Relaxed structures from a DFT study of AlHBr2 adsorbed on Al-terminated Al3Ti(110)

They can include metastable forms and reference structures, such as a clean host or a free molecule. Learned potentials proposed many of the starting structures, and made any amorphous part.

A slab (Al67Br2HTi18), relaxed in rev-vdW-DF2 with the first 48 atoms held:
88
Lattice="10.842 0 0 -2.7105 12.9145 0 0 0 25" pbc="T T F"
Al 1.355 2.152 6
Al 4.066 2.152 6
Al 6.776 2.152 6
Al 9.487 2.152 6
Al -1.355 6.457 6
Al 1.355 6.457 6
Al 4.066 6.457 6
Al 6.776 6.457 6
Al -1.355 10.762 6
Al 1.355 10.762 6
Al 4.066 10.762 6
Al 6.776 10.762 6
Al 0 0 7.355
Ti 2.711 0 7.355
Al 5.421 0 7.355
Ti 8.132 0 7.355
Ti 0 4.305 7.355
Al 2.71 4.305 7.355
Ti 5.421 4.305 7.355
Al 8.132 4.305 7.355
Al 0 8.61 7.355
Ti 2.711 8.61 7.355
Al 5.421 8.61 7.355
Ti 8.131 8.61 7.355
Al 1.355 2.152 8.71
Al 4.066 2.152 8.71
Al 6.776 2.152 8.71
Al 9.487 2.152 8.71
Al -1.355 6.457 8.71
Al 1.355 6.457 8.71
Al 4.066 6.457 8.71
Al 6.776 6.457 8.71
Al -1.355 10.762 8.71
Al 1.355 10.762 8.71
Al 4.066 10.762 8.71
Al 6.776 10.762 8.71
Ti 0 0 10.066
Al 2.711 0 10.066
Ti 5.421 0 10.066
Al 8.132 0 10.066
Al 0 4.305 10.066
Ti 2.71 4.305 10.066
Al 5.421 4.305 10.066
Ti 8.132 4.305 10.066
Ti 0 8.61 10.066
Al 2.711 8.61 10.066
Ti 5.421 8.61 10.066
Al 8.131 8.61 10.066
Al 1.356 2.152 11.39
Al 4.068 2.153 11.411
Al 6.777 2.15 11.385
Al 9.487 2.151 11.407
Al 4.065 6.444 11.418
Al -1.351 6.462 11.386
Al 1.354 6.459 11.382
Al 6.781 6.455 11.399
Al -1.358 10.765 11.412
Al 1.355 10.768 11.41
Al 4.064 10.764 11.412
Al 6.775 10.76 11.412
Ti 2.703 0.015 12.788
Ti 8.131 0.005 12.785
Ti 0.007 4.309 12.768
Ti 5.437 4.302 12.753
Ti 2.703 8.608 12.781
Ti 8.137 8.602 12.781
Al 2.717 4.313 12.934
Al 8.154 4.335 12.91
Al 5.419 0.03 13.001
Al 0 8.638 12.957
Al 5.427 8.579 13.028
Al 8.124 12.906 12.967
Al 1.332 2.151 14.03
Al 6.8 2.194 14.009
Al -1.331 6.467 14.027
Al 1.323 6.465 14.02
Al 4.041 2.15 14.135
Al 9.486 2.166 14.061
Al 6.831 6.449 14.113
Al -1.358 10.765 14.068
Al 1.358 10.769 14.066
Al 4.063 10.762 14.064
Al 6.774 10.76 14.066
Al 4.005 6.503 14.153
Al 5.187 4.511 15.393
H 4.051 5.849 15.774
Br 6.904 5.621 16.723
Br 4.16 2.785 16.772

A slab (Al67Br2HTi18), relaxed in rev-vdW-DF2 with the first 48 atoms held:
88
Lattice="10.842 0 0 -2.7105 12.9145 0 0 0 25" pbc="T T F"
Al 1.355 2.152 6
Al 4.066 2.152 6
Al 6.776 2.152 6
Al 9.487 2.152 6
Al -1.355 6.457 6
Al 1.355 6.457 6
Al 4.066 6.457 6
Al 6.776 6.457 6
Al -1.355 10.762 6
Al 1.355 10.762 6
Al 4.066 10.762 6
Al 6.776 10.762 6
Al 0 0 7.355
Ti 2.711 0 7.355
Al 5.421 0 7.355
Ti 8.132 0 7.355
Ti 0 4.305 7.355
Al 2.71 4.305 7.355
Ti 5.421 4.305 7.355
Al 8.132 4.305 7.355
Al 0 8.61 7.355
Ti 2.711 8.61 7.355
Al 5.421 8.61 7.355
Ti 8.131 8.61 7.355
Al 1.355 2.152 8.71
Al 4.066 2.152 8.71
Al 6.776 2.152 8.71
Al 9.487 2.152 8.71
Al -1.355 6.457 8.71
Al 1.355 6.457 8.71
Al 4.066 6.457 8.71
Al 6.776 6.457 8.71
Al -1.355 10.762 8.71
Al 1.355 10.762 8.71
Al 4.066 10.762 8.71
Al 6.776 10.762 8.71
Ti 0 0 10.066
Al 2.711 0 10.066
Ti 5.421 0 10.066
Al 8.132 0 10.066
Al 0 4.305 10.066
Ti 2.71 4.305 10.066
Al 5.421 4.305 10.066
Ti 8.132 4.305 10.066
Ti 0 8.61 10.066
Al 2.711 8.61 10.066
Ti 5.421 8.61 10.066
Al 8.131 8.61 10.066
Al 6.779 2.15 11.41
Al 1.36 2.157 11.407
Al 4.069 2.152 11.409
Al 9.49 2.151 11.41
Al 1.354 6.457 11.378
Al 4.059 6.463 11.427
Al 6.773 6.458 11.384
Al 9.486 6.457 11.41
Al -1.357 10.763 11.408
Al 1.354 10.763 11.376
Al 4.059 10.758 11.43
Al 6.773 10.761 11.385
Ti 2.711 0.006 12.778
Ti 0 4.304 12.777
Ti 5.431 4.311 12.778
Ti 2.683 8.609 12.799
Ti 8.121 8.611 12.772
Ti 5.432 12.903 12.778
Al -0.032 8.608 12.919
Al 0.008 0.013 12.963
Al 2.719 4.336 12.98
Al 8.138 4.288 12.968
Al 5.407 8.611 12.968
Al 2.719 12.888 12.985
Al 6.798 6.447 14.024
Al 1.3 6.451 13.993
Al 1.303 10.769 13.991
Al 6.798 10.771 14.025
Al 6.779 2.143 14.066
Al 9.486 2.146 14.066
Al 1.363 2.156 14.06
Al 4.076 2.166 14.064
Al 9.475 6.461 14.067
Al -1.365 10.757 14.064
Al 4.084 6.453 14.177
Al 4.083 10.769 14.181
Al 2.524 8.609 15.556
H 1.268 8.609 16.552
Br 3.932 6.728 16.663
Br 3.93 10.491 16.666
